Relaxed structures from a DFT study of interstitial O in amorphous InGaZnO4 of low density (5.53 g/cm³)

They can include metastable forms and reference structures, such as a clean host or a free molecule. Learned potentials proposed many of the starting structures, and made any amorphous part.

A periodic cell (Ga24In24O97Zn24), relaxed in r2SCAN:
169
Lattice="13.1141 0 0 0 13.1141 0 0 0 13.1141" pbc="T T T"
Ga 7.218 3.435 0.03
O 5.438 3.036 0.309
O 12.481 5.912 0.269
In 9.37 6.285 0.383
O 11.78 9.916 0.399
O 11.972 0.474 0.531
O 7.809 1.698 0.61
Zn 0.604 10.118 0.593
O 2.111 2.329 0.749
O 3.48 5.353 0.659
Zn 1.794 4.246 0.844
O 11.202 5.294 0.767
O 6.015 12.203 0.903
O 3.758 8.334 1.037
O 6.544 9.265 1.004
O 8.11 4.659 1.069
Ga 4.761 9.95 1.059
In 7.71 11.057 1.105
O 2.241 12.325 1.316
O 6.078 6.543 1.692
Ga 4.252 6.704 1.662
Ga 2.577 0.944 1.849
O 9.758 0.502 1.949
In 10.75 9.157 2.043
O 4.422 1.085 2.087
Zn 4.663 3.118 2.084
O 9.315 7.572 2.1
O 9.415 10.679 2.163
Ga 11.576 0.702 2.315
Ga 8.325 1.56 2.401
Zn 12.393 5.806 2.406
O 1.21 9.795 2.393
O 0.864 4.603 2.561
O 12.262 7.719 2.561
O 4.239 10.776 2.648
Ga 2.418 11.14 2.74
O 11.761 2.463 2.879
Ga 7.582 4.561 2.897
In 7.301 7.796 2.926
In 5.417 12.608 2.997
O 8.861 3.135 3.221
O 1.615 1.254 3.343
O 6.052 3.719 3.314
O 3.361 6.532 3.29
O 6.962 11.216 3.267
Zn 0.494 2.765 3.388
O 7.103 0.815 3.531
O 3.364 3.644 3.544
Ga 0.116 8.923 3.582
O 12.298 12.822 3.632
Ga 2.285 5.089 3.662
Ga 10.558 3.427 3.849
Zn 9.874 6.648 3.793
O 11.192 5.174 3.944
O 8.025 6.003 3.887
O 5.503 8.277 3.9
O 11.664 9.904 3.94
Zn 8.767 10.963 3.987
O 2.017 11.599 4.447
O 8.049 9.125 4.484
Ga 4.451 7.062 4.685
In 6.035 10.072 4.745
Ga 11.525 11.56 4.716
In 0.906 0.179 5.006
In 4.831 3.604 5.063
O 0.481 8.255 5.237
Ga 6.751 1.117 5.285
O 1.656 5.501 5.332
O 4.971 11.843 5.282
O 9.819 11.922 5.25
O 4.93 1.543 5.362
O 0.306 2.182 5.429
O 5.127 5.629 5.636
O 10.315 7.327 5.552
O 10.448 3.25 5.698
O 3.411 8.034 5.824
Zn 3.112 11.608 5.968
O 7.143 2.733 6.133
Ga 1.764 7.235 6.052
Zn 8.8 8.447 6.108
O 12.707 11.922 6.102
Zn 1.329 3.726 6.239
In 11.034 5.336 6.268
Zn 11.922 8.225 6.27
O 7.323 12.963 6.513
Zn 3.574 1.308 6.758
O 3.124 3.253 6.772
O 6.011 9.734 6.823
O 2.125 0.097 6.902
In 11.985 2.158 6.949
O 12.688 4.157 7.08
In 8.882 2.954 7.207
Zn 4.336 8.858 7.31
In 9.191 12.35 7.259
O 7.643 7.334 7.378
O 8.909 10.04 7.399
In 5.676 11.916 7.429
In 5.923 5.999 7.494
O 10.133 1.335 7.601
O 9.421 4.91 7.626
O 11.928 6.699 7.595
O 3.603 10.645 7.588
Ga 12.556 11.158 7.749
Zn 6.091 2.141 7.752
O 1.567 7.134 7.835
O 11.905 9.424 7.757
O 4.95 0.676 8.168
O 5.403 4.003 8.202
Zn 0.308 5.636 8.17
O 10.944 11.822 8.428
In 7.258 9.402 8.5
O 12.646 1.122 8.641
Ga 8.692 6.282 8.558
O 4.69 7.36 8.584
Zn 10.299 9.939 8.819
In 3.393 3.765 8.862
O 7.567 2.656 8.951
O 0.814 11.335 8.972
Ga 2.659 10.817 9.123
In 1.44 0.437 9.166
O 1.561 4.618 9.216
Zn 2.771 7.448 9.229
O 6.456 11.193 9.224
Zn 11.761 7.696 9.25
O 7.071 5.701 9.382
O 8.692 13.051 9.381
In 10.819 0.482 9.63
O 9.763 7.314 9.575
O 2.949 1.94 9.738
Ga 6.432 4.043 9.955
O 3.053 12.307 10.048
O 2.484 9.257 10.081
Zn 4.599 0.435 10.165
Zn 5.833 7.102 10.273
O 7.111 8.468 10.279
Ga 7.987 1.542 10.418
O 9.21 9.947 10.445
O 12.76 6.413 10.52
O 4.639 4.401 10.642
O 12.002 9.219 10.594
Zn 7.749 11.792 10.578
Ga 1.118 5.406 10.824
Zn 0.644 9.986 10.78
O 2.584 6.596 11.014
Ga 8.814 8.082 11.017
O 6.498 0.568 11.071
O 0.758 0.94 11.203
O 9.716 1.592 11.177
O 7.421 3.335 11.342
O 11.361 12.392 11.365
In 2.364 2.118 11.8
Ga 3.825 5.431 11.942
O 4.899 7.067 11.933
In 10.617 10.459 11.879
O 1.907 4.218 11.981
O 3.841 0.619 12.127
O 7.915 6.818 12.142
In 3.096 8.491 12.116
In 12.3 7.693 12.201
O 0.937 11.392 12.202
Ga 12.95 12.888 12.239
O 10.21 7.997 12.401
Zn 2.903 12 12.361
O 1.034 8.637 12.475
O 8.782 11.743 12.472
O 3.952 10.388 12.563
In 9.862 0.447 12.901
In 5.683 0.911 13.089
Zn 6.423 7.518 13.107

A periodic cell (Ga24In24O97Zn24), relaxed in HSE06:
169
Lattice="13.1141 0 0 0 13.1141 0 0 0 13.1141" pbc="T T T"
Ga 7.269 3.42 0.036
O 12.443 5.902 0.263
O 5.506 2.984 0.355
In 9.362 6.297 0.393
O 11.742 9.972 0.415
O 11.942 0.485 0.516
O 7.902 1.704 0.597
O 3.505 5.341 0.634
Zn 0.567 10.108 0.594
O 2.135 2.318 0.742
Zn 1.818 4.23 0.837
O 11.187 5.307 0.75
O 6.076 12.282 0.914
O 3.728 8.306 1.026
O 6.507 9.31 0.955
O 8.109 4.669 1.081
Ga 4.722 9.911 1.062
In 7.701 11.055 1.085
O 2.223 12.337 1.319
Ga 4.259 6.688 1.648
O 6.084 6.591 1.686
Ga 2.564 0.946 1.868
O 9.763 0.465 1.969
In 10.737 9.154 2.028
O 4.394 1.065 2.139
Zn 4.707 3.057 2.129
O 9.305 7.571 2.109
O 9.369 10.633 2.154
Ga 11.573 0.698 2.31
Ga 8.347 1.538 2.406
Zn 12.395 5.804 2.393
O 1.199 9.801 2.395
O 0.88 4.606 2.553
O 12.246 7.722 2.552
O 4.224 10.792 2.616
Ga 2.404 11.149 2.734
O 11.745 2.456 2.885
Ga 7.601 4.54 2.911
In 7.307 7.769 2.965
In 5.432 12.6 2.97
O 8.871 3.119 3.222
O 1.586 1.261 3.344
O 6.055 3.743 3.348
O 3.391 6.506 3.282
O 6.944 11.207 3.273
Zn 0.471 2.771 3.39
O 7.098 0.825 3.527
O 3.368 3.64 3.564
Ga 0.098 8.925 3.571
O 12.294 12.827 3.632
Ga 2.295 5.084 3.658
Zn 9.889 6.643 3.798
Ga 10.56 3.428 3.864
O 11.199 5.168 3.942
O 8.039 5.987 3.889
O 5.512 8.279 3.918
O 11.655 9.913 3.914
Zn 8.761 10.95 3.976
O 2.026 11.626 4.436
O 8.038 9.117 4.494
Ga 4.454 7.059 4.683
Ga 11.524 11.561 4.704
In 6.039 10.074 4.755
In 0.898 0.181 5.005
In 4.816 3.622 5.076
O 0.472 8.246 5.219
O 9.82 11.906 5.247
Ga 6.774 1.126 5.284
O 1.664 5.501 5.322
O 4.975 11.835 5.302
O 4.968 1.587 5.422
O 0.298 2.176 5.446
O 10.314 7.314 5.565
O 10.46 3.271 5.711
O 5.127 5.635 5.652
O 3.404 8.025 5.809
Ga 1.758 7.235 6.039
Zn 3.107 11.617 5.97
O 7.203 2.715 6.144
Zn 8.791 8.431 6.115
O 12.711 11.903 6.087
Zn 1.332 3.727 6.239
In 11.033 5.335 6.286
Zn 11.927 8.218 6.278
O 7.333 12.953 6.501
Zn 3.574 1.314 6.777
O 3.123 3.257 6.789
O 6.006 9.731 6.825
O 2.123 0.105 6.891
In 11.997 2.173 6.969
O 12.693 4.161 7.09
In 8.906 2.963 7.231
In 9.196 12.359 7.244
Zn 4.325 8.86 7.294
O 7.632 7.313 7.38
O 8.899 10.038 7.405
In 5.685 11.925 7.417
In 5.911 6.001 7.508
O 10.151 1.35 7.601
O 9.432 4.91 7.65
O 11.932 6.695 7.591
O 3.585 10.635 7.59
Zn 6.105 2.152 7.735
Ga 12.548 11.154 7.736
O 1.567 7.144 7.819
O 11.892 9.426 7.76
O 4.967 0.676 8.17
O 5.401 4.008 8.21
Zn 0.317 5.642 8.175
O 10.939 11.834 8.402
In 7.251 9.416 8.49
Ga 8.68 6.279 8.567
O 4.678 7.362 8.578
O 12.646 1.128 8.653
Zn 10.288 9.958 8.816
In 3.402 3.749 8.87
O 7.569 2.669 8.957
O 0.802 11.335 8.959
Ga 2.639 10.813 9.116
In 1.425 0.43 9.176
O 1.601 4.643 9.208
Zn 2.755 7.447 9.232
Zn 11.749 7.686 9.248
O 6.456 11.201 9.207
O 7.061 5.702 9.386
O 8.7 13.062 9.362
In 10.819 0.477 9.623
O 9.761 7.302 9.578
O 2.931 1.937 9.739
Ga 6.436 4.045 9.96
O 3.028 12.305 10.032
Zn 4.578 0.426 10.147
O 2.466 9.259 10.086
Zn 5.835 7.132 10.259
O 7.139 8.468 10.251
Ga 8.003 1.553 10.408
O 12.773 6.387 10.509
O 9.23 9.941 10.464
O 12 9.203 10.601
Zn 7.738 11.825 10.566
O 4.645 4.393 10.651
Ga 1.128 5.383 10.822
Zn 0.63 9.994 10.788
O 2.577 6.594 11.028
Ga 8.835 8.087 11.017
O 6.521 0.57 11.06
O 0.763 0.931 11.211
O 9.724 1.581 11.168
O 7.423 3.336 11.346
O 11.369 12.387 11.337
In 2.358 2.103 11.801
Ga 3.845 5.455 11.926
O 4.895 7.091 11.917
In 10.626 10.477 11.876
O 1.89 4.192 11.976
O 3.853 0.617 12.111
In 3.062 8.492 12.117
O 7.926 6.857 12.156
In 12.298 7.659 12.171
O 0.916 11.395 12.211
Ga 12.931 12.891 12.235
O 10.233 7.976 12.409
Zn 2.886 12.005 12.387
O 1.005 8.626 12.481
O 8.79 11.758 12.475
O 3.914 10.376 12.578
In 9.836 0.467 12.912
In 5.702 0.916 13.044
Zn 6.421 7.555 13.096

A periodic cell (Ga24In24O97Zn24, charge -1, net moment 1 μB), relaxed in r2SCAN:
169
Lattice="13.1141 0 0 0 13.1141 0 0 0 13.1141" pbc="T T T"
Ga 7.212 3.461 0.003
Zn 6.411 7.538 0.039
O 5.407 3.098 0.208
O 12 0.516 0.504
In 9.345 6.323 0.495
O 7.74 1.738 0.63
Zn 0.487 10.041 0.572
O 11.696 10.349 0.559
O 2.018 2.393 0.737
Zn 1.703 4.322 0.7
O 3.584 5.215 0.747
O 11.251 5.726 0.654
O 6.007 12.261 0.9
O 6.455 9.284 1.027
O 8.059 4.686 1.08
O 3.665 8.249 1.066
Ga 4.651 9.872 1.085
In 7.653 11.058 1.098
O 2.184 12.404 1.297
Ga 4.246 6.646 1.692
Ga 2.541 1.02 1.837
O 6.078 6.573 1.76
O 9.748 0.522 1.91
Zn 4.577 3.264 1.974
In 10.743 9.217 2.009
O 4.387 1.163 2.07
O 9.283 7.65 2.18
O 9.313 10.652 2.207
Ga 11.569 0.716 2.28
Zn 12.283 5.778 2.294
Ga 8.307 1.57 2.385
O 12.326 7.76 2.37
O 1.214 9.813 2.353
O 0.788 4.645 2.563
O 4.17 10.813 2.615
Ga 2.351 11.213 2.71
O 11.723 2.475 2.878
Ga 7.536 4.575 2.899
In 5.378 12.641 2.942
In 7.266 7.831 2.999
O 8.831 3.146 3.235
O 1.571 1.313 3.336
O 5.989 3.745 3.265
O 3.326 6.537 3.316
O 6.887 11.224 3.289
Zn 0.459 2.831 3.358
O 7.088 0.814 3.522
O 3.311 3.663 3.535
Ga 0.133 8.895 3.514
Ga 2.219 5.102 3.638
O 12.287 12.819 3.584
Zn 9.833 6.657 3.824
Ga 10.531 3.443 3.855
O 11.16 5.2 3.92
O 7.998 6.003 3.91
O 5.445 8.313 3.945
O 11.684 9.873 3.947
Zn 8.7 10.991 4.009
O 1.989 11.642 4.439
O 8.003 9.152 4.55
Ga 4.404 7.073 4.713
Ga 11.523 11.562 4.68
In 5.984 10.108 4.79
In 0.889 0.24 4.988
In 4.788 3.619 5.026
O 0.474 8.165 5.157
O 9.818 11.903 5.245
Ga 6.756 1.091 5.285
O 1.623 5.469 5.336
O 4.923 11.86 5.331
O 4.945 1.583 5.41
O 0.284 2.256 5.446
O 5.124 5.636 5.622
O 10.318 7.319 5.589
O 10.498 3.289 5.712
O 3.36 8.001 5.887
Zn 3.066 11.633 5.993
O 7.216 2.694 6.112
Ga 1.718 7.177 6.076
Zn 8.814 8.487 6.146
O 12.663 12.054 6.067
Zn 11.927 8.264 6.197
Zn 1.329 3.752 6.295
In 11.069 5.351 6.284
O 7.324 12.903 6.488
Zn 3.577 1.343 6.811
O 3.102 3.275 6.845
O 2.115 0.138 6.879
O 5.997 9.734 6.866
In 12.001 2.166 6.987
In 8.911 2.97 7.216
O 12.699 4.208 7.207
Zn 4.318 8.856 7.345
In 9.196 12.335 7.264
O 7.652 7.335 7.363
In 5.919 5.989 7.492
O 8.946 10.03 7.461
In 5.669 11.902 7.461
O 10.145 1.346 7.608
O 9.467 4.926 7.641
O 11.976 6.748 7.616
O 11.913 9.525 7.558
O 3.556 10.628 7.609
Zn 6.096 2.151 7.71
Ga 12.57 11.226 7.688
O 1.551 7.018 7.867
O 5.423 3.987 8.131
O 4.977 0.666 8.161
Zn 0.23 5.643 8.403
O 10.961 11.862 8.408
In 7.272 9.393 8.531
Ga 8.697 6.299 8.55
O 4.681 7.343 8.594
O 12.657 1.167 8.685
O 7.588 2.635 8.94
In 3.416 3.776 8.95
Zn 10.412 9.967 8.856
O 0.828 11.411 8.888
In 1.454 0.423 9.159
Ga 2.603 10.783 9.152
O 1.532 4.615 9.338
O 7.109 5.692 9.35
Zn 2.764 7.4 9.252
O 6.473 11.187 9.257
Zn 11.721 7.678 9.363
O 8.695 13.037 9.386
In 10.832 0.477 9.647
O 9.764 7.284 9.615
O 2.986 1.883 9.704
Ga 6.528 4.021 9.909
O 2.378 9.212 10.088
O 3.076 12.258 10.07
Zn 4.619 0.406 10.156
Zn 5.8 7.041 10.305
O 7.113 8.387 10.265
O 11.887 9.408 10.305
Ga 7.996 1.518 10.425
O 12.781 6.345 10.401
O 4.81 4.497 10.539
O 9.167 9.96 10.454
Zn 7.855 11.696 10.576
Zn 0.552 9.82 10.812
O 2.68 6.587 11.029
Ga 8.838 8.113 11.035
O 6.456 0.652 11.06
Ga 1.207 5.378 11.054
O 0.784 0.86 11.215
O 9.72 1.56 11.192
O 7.517 3.368 11.331
O 11.342 12.359 11.378
O 2.457 4.066 11.744
In 2.407 2.006 11.813
In 10.682 10.334 11.877
Ga 3.956 5.294 11.99
O 4.952 6.972 12.012
O 3.85 0.542 12.158
O 7.985 6.95 12.246
In 2.936 8.383 12.178
O 0.926 11.3 12.174
Zn 2.873 11.942 12.326
Ga 12.953 12.809 12.251
O 10.38 8.115 12.377
O 0.788 8.534 12.439
In 12.323 7.069 12.478
O 8.74 11.717 12.477
O 3.826 10.279 12.591
O 0.632 5.558 12.809
In 9.915 0.345 12.872
In 5.683 0.958 13.079

A periodic cell (Ga24In24O97Zn24, charge -1, net moment 1 μB), relaxed in HSE06:
169
Lattice="13.1141 0 0 0 13.1141 0 0 0 13.1141" pbc="T T T"
Ga 7.241 3.454 0.012
Zn 6.4 7.572 0.02
O 5.449 3.058 0.254
O 11.984 0.505 0.503
In 9.34 6.339 0.498
O 7.791 1.743 0.62
Zn 0.462 10.014 0.575
O 11.667 10.306 0.559
O 2.036 2.396 0.736
Zn 1.71 4.33 0.697
O 3.576 5.239 0.711
O 11.236 5.745 0.669
O 6.061 12.319 0.906
O 6.424 9.329 0.972
O 8.057 4.699 1.089
O 3.645 8.244 1.054
Ga 4.623 9.863 1.071
In 7.651 11.053 1.08
O 2.159 12.417 1.296
Ga 4.244 6.646 1.674
O 6.073 6.625 1.749
Ga 2.519 1.022 1.849
O 9.752 0.506 1.911
Zn 4.613 3.19 2.022
In 10.73 9.218 2.036
O 4.357 1.14 2.121
O 9.272 7.653 2.184
O 9.287 10.633 2.201
Ga 11.566 0.717 2.279
Zn 12.278 5.782 2.304
Ga 8.317 1.554 2.381
O 12.298 7.766 2.414
O 1.203 9.822 2.358
O 0.792 4.657 2.579
O 4.158 10.836 2.578
Ga 2.341 11.226 2.701
O 11.712 2.472 2.886
Ga 7.554 4.554 2.909
In 5.392 12.636 2.913
In 7.264 7.806 3.028
O 8.839 3.131 3.231
O 1.547 1.323 3.342
O 5.997 3.759 3.297
O 3.349 6.523 3.309
O 6.869 11.221 3.298
Zn 0.443 2.839 3.353
O 7.088 0.819 3.521
Ga 0.126 8.909 3.518
O 3.319 3.666 3.559
Ga 2.23 5.103 3.639
O 12.277 12.834 3.594
Zn 9.835 6.66 3.83
Ga 10.528 3.434 3.871
O 11.148 5.192 3.933
O 8.004 5.993 3.905
O 5.456 8.314 3.97
O 11.681 9.889 3.954
Zn 8.692 10.99 4.002
O 1.999 11.666 4.427
O 7.997 9.146 4.549
Ga 4.407 7.068 4.712
Ga 11.52 11.578 4.684
In 5.989 10.11 4.8
In 0.89 0.244 4.993
In 4.782 3.633 5.04
O 0.48 8.175 5.153
O 9.814 11.897 5.249
Ga 6.782 1.099 5.286
O 1.633 5.473 5.336
O 4.93 11.846 5.363
O 4.989 1.628 5.475
O 0.281 2.25 5.48
O 5.124 5.638 5.634
O 10.321 7.312 5.606
O 10.512 3.291 5.726
O 3.359 7.982 5.887
Zn 3.064 11.641 5.996
O 7.28 2.675 6.123
Ga 1.714 7.179 6.068
O 12.672 12.043 6.063
Zn 11.926 8.291 6.175
Zn 8.795 8.477 6.152
Zn 1.341 3.753 6.298
In 11.058 5.344 6.277
O 7.337 12.899 6.484
Zn 3.579 1.352 6.84
O 2.12 0.146 6.869
O 3.104 3.281 6.874
O 5.996 9.731 6.87
In 12.016 2.176 7.017
In 8.936 2.972 7.244
O 12.694 4.228 7.211
O 7.633 7.311 7.348
Zn 4.314 8.858 7.335
In 9.199 12.339 7.26
In 5.903 5.982 7.504
O 8.935 10.03 7.467
In 5.682 11.91 7.454
O 10.169 1.362 7.623
O 9.478 4.927 7.645
O 11.983 6.736 7.6
O 11.91 9.521 7.563
O 3.536 10.613 7.612
Zn 6.111 2.16 7.695
Ga 12.565 11.219 7.683
O 1.519 7.044 7.858
O 5.424 3.986 8.14
O 4.996 0.663 8.167
Zn 0.234 5.652 8.395
O 10.96 11.872 8.392
Ga 8.686 6.3 8.535
In 7.266 9.404 8.523
O 4.661 7.333 8.586
O 12.658 1.182 8.715
O 7.596 2.643 8.947
Zn 10.402 9.982 8.856
O 0.825 11.428 8.871
In 3.424 3.761 8.975
Ga 2.585 10.782 9.146
In 1.444 0.42 9.181
O 6.48 11.191 9.242
O 1.551 4.634 9.298
O 7.112 5.688 9.341
Zn 2.743 7.399 9.254
Zn 11.719 7.684 9.37
O 8.707 13.041 9.375
In 10.833 0.469 9.65
O 9.762 7.295 9.578
O 2.974 1.872 9.701
Ga 6.538 4.024 9.912
Zn 4.609 0.397 10.146
O 2.359 9.214 10.087
O 3.059 12.249 10.074
O 7.136 8.37 10.228
Zn 5.798 7.052 10.29
O 11.887 9.423 10.296
Ga 8.007 1.523 10.42
O 12.79 6.333 10.36
O 4.827 4.51 10.537
O 9.171 9.959 10.476
Zn 7.866 11.701 10.568
Zn 0.548 9.806 10.831
O 6.471 0.655 11.047
Ga 1.21 5.343 11.036
O 2.658 6.588 11.033
Ga 8.854 8.106 11.018
O 0.807 0.846 11.239
O 9.726 1.546 11.189
O 7.517 3.37 11.337
O 11.34 12.353 11.377
O 2.488 4.05 11.684
In 2.418 2.007 11.825
In 10.693 10.32 11.871
Ga 3.94 5.313 11.965
O 4.94 6.994 11.99
O 3.866 0.548 12.15
In 2.916 8.379 12.176
O 0.9 11.289 12.187
O 7.994 6.987 12.258
O 10.407 8.076 12.325
Zn 2.858 11.947 12.317
Ga 12.944 12.806 12.253
In 12.32 7.019 12.448
O 0.772 8.502 12.447
O 8.741 11.728 12.482
O 3.791 10.271 12.586
O 0.587 5.486 12.761
In 9.909 0.344 12.873
In 5.712 0.962 13.039

A periodic cell (Ga24In24O97Zn24, charge -1, net moment 1 μB), relaxed in HSE06:
169
Lattice="13.1141 0 0 0 13.1141 0 0 0 13.1141" pbc="T T T"
O 5.494 3.296 0.083
Ga 7.372 3.614 0.076
Zn 6.377 7.423 0.085
O 11.908 0.606 0.412
In 9.495 6.346 0.601
Zn 0.425 10.294 0.564
O 11.645 10.637 0.585
O 7.62 1.872 0.708
O 1.869 2.399 0.674
Zn 1.768 4.357 0.75
O 6.339 9.338 0.728
O 11.348 5.565 0.763
O 3.769 8.114 0.808
O 6.079 12.41 0.825
O 3.705 4.942 1.036
Ga 4.585 9.829 0.991
In 7.563 11.008 0.988
O 8.134 4.793 1.259
O 2.149 12.455 1.259
Ga 4.237 6.575 1.665
O 9.68 0.522 1.83
Ga 2.514 1.074 1.766
In 10.72 9.189 1.83
O 6.065 6.62 1.871
O 4.383 1.265 1.958
Zn 4.586 3.346 2.146
O 9.192 10.509 2.075
Ga 11.502 0.742 2.203
O 12.452 7.698 2.201
O 9.329 7.582 2.343
O 1.228 9.836 2.285
Ga 8.263 1.556 2.406
Zn 12.275 5.665 2.469
O 4.156 10.861 2.48
O 0.834 4.621 2.609
Ga 2.348 11.251 2.655
In 5.397 12.672 2.802
O 11.689 2.471 2.876
Ga 7.581 4.536 3.049
In 7.301 7.719 3.167
O 6.85 11.207 3.208
O 1.616 1.335 3.318
Zn 0.441 2.805 3.336
O 8.841 3.083 3.31
O 3.243 6.639 3.256
O 6.018 3.742 3.399
Ga 0.12 8.892 3.413
O 7.047 0.784 3.534
O 12.246 12.834 3.485
Ga 2.266 5.121 3.669
O 11.671 9.872 3.73
O 3.353 3.702 3.753
Ga 10.534 3.398 3.93
O 5.445 8.438 3.865
Zn 8.693 10.915 3.88
O 11.168 5.154 4.034
Zn 9.86 6.628 3.965
O 8.026 5.947 4.097
O 1.98 11.663 4.378
Ga 11.515 11.527 4.545
Ga 4.354 7.227 4.608
O 7.998 9.14 4.615
In 6.007 10.176 4.783
In 0.862 0.245 4.927
O 0.393 8.128 5.056
In 4.816 3.718 5.247
O 9.81 11.786 5.165
Ga 6.714 1.015 5.312
O 1.607 5.497 5.333
O 4.911 11.874 5.35
O 0.201 2.23 5.409
O 4.966 1.633 5.463
O 5.139 5.845 5.498
O 10.375 7.269 5.723
O 10.488 3.276 5.784
O 3.284 8.131 5.775
Zn 3.048 11.638 5.943
O 12.626 12.038 5.95
Ga 1.699 7.222 5.986
O 7.301 2.549 6.162
Zn 1.253 3.763 6.24
Zn 8.871 8.486 6.194
In 11.063 5.319 6.424
Zn 12.037 8.152 6.36
O 7.302 12.764 6.45
Zn 3.541 1.297 6.743
O 2.067 0.11 6.823
O 5.939 9.716 6.832
O 2.922 3.158 6.863
In 11.976 2.173 6.983
In 9.17 12.204 7.175
In 8.909 2.934 7.282
O 12.703 4.217 7.257
Zn 4.233 8.887 7.283
In 5.89 6.048 7.401
O 7.679 7.33 7.404
O 5.256 4.043 7.534
O 11.905 9.575 7.505
In 5.629 11.893 7.496
O 10.115 1.314 7.643
O 8.903 9.968 7.563
O 3.533 10.676 7.61
Ga 12.535 11.265 7.588
Zn 6.05 2.238 7.71
O 9.45 4.87 7.724
O 1.416 7.156 7.75
O 11.861 6.702 7.87
O 4.978 0.689 8.158
O 10.912 11.838 8.341
Zn 0.274 5.65 8.493
O 4.607 7.346 8.506
In 7.14 9.286 8.482
O 12.601 1.154 8.643
Ga 8.628 6.223 8.605
In 3.474 3.74 8.825
Zn 10.448 9.912 8.85
O 0.748 11.486 8.834
O 7.532 2.633 9.031
In 1.393 0.473 9.113
Zn 2.615 7.529 9.13
Ga 2.524 10.876 9.106
O 6.989 5.586 9.224
O 6.418 11.082 9.262
O 8.615 12.866 9.306
O 1.787 4.831 9.35
In 10.794 0.427 9.581
O 2.867 1.921 9.665
Zn 11.6 7.476 9.713
O 9.627 7.127 9.817
O 2.209 9.333 10.025
Zn 4.503 0.561 10.127
Ga 6.761 4.002 10.141
O 3.004 12.329 10.055
Ga 7.947 1.243 10.247
O 6.84 8.252 10.218
Zn 5.46 6.892 10.301
O 11.759 9.35 10.326
O 4.948 3.988 10.394
O 12.992 6.277 10.381
O 9.096 9.809 10.546
Zn 7.873 11.474 10.526
Zn 0.42 9.93 10.745
O 2.925 6.878 10.911
O 6.343 0.868 11.029
Ga 8.511 8.082 10.964
O 0.673 0.955 11.147
O 9.592 1.449 11.1
Ga 1.593 5.56 11.097
O 11.278 12.329 11.307
O 7.888 3.883 11.514
In 2.279 2.084 11.753
O 2.694 4.123 11.799
In 10.647 10.256 11.936
O 3.789 0.681 12.14
O 5.361 6.198 12.061
In 2.74 8.533 12.115
O 0.863 11.418 12.088
Ga 12.859 12.885 12.171
Ga 4.464 4.593 12.251
Zn 2.825 12.046 12.262
O 8.692 11.689 12.407
O 8.149 7.238 12.5
O 0.702 8.717 12.468
O 3.667 10.34 12.588
In 9.878 0.284 12.802
O 0.952 5.781 12.83
O 10.699 8.189 12.916
In 5.646 1.094 13.04
In 12.553 7.149 13.073
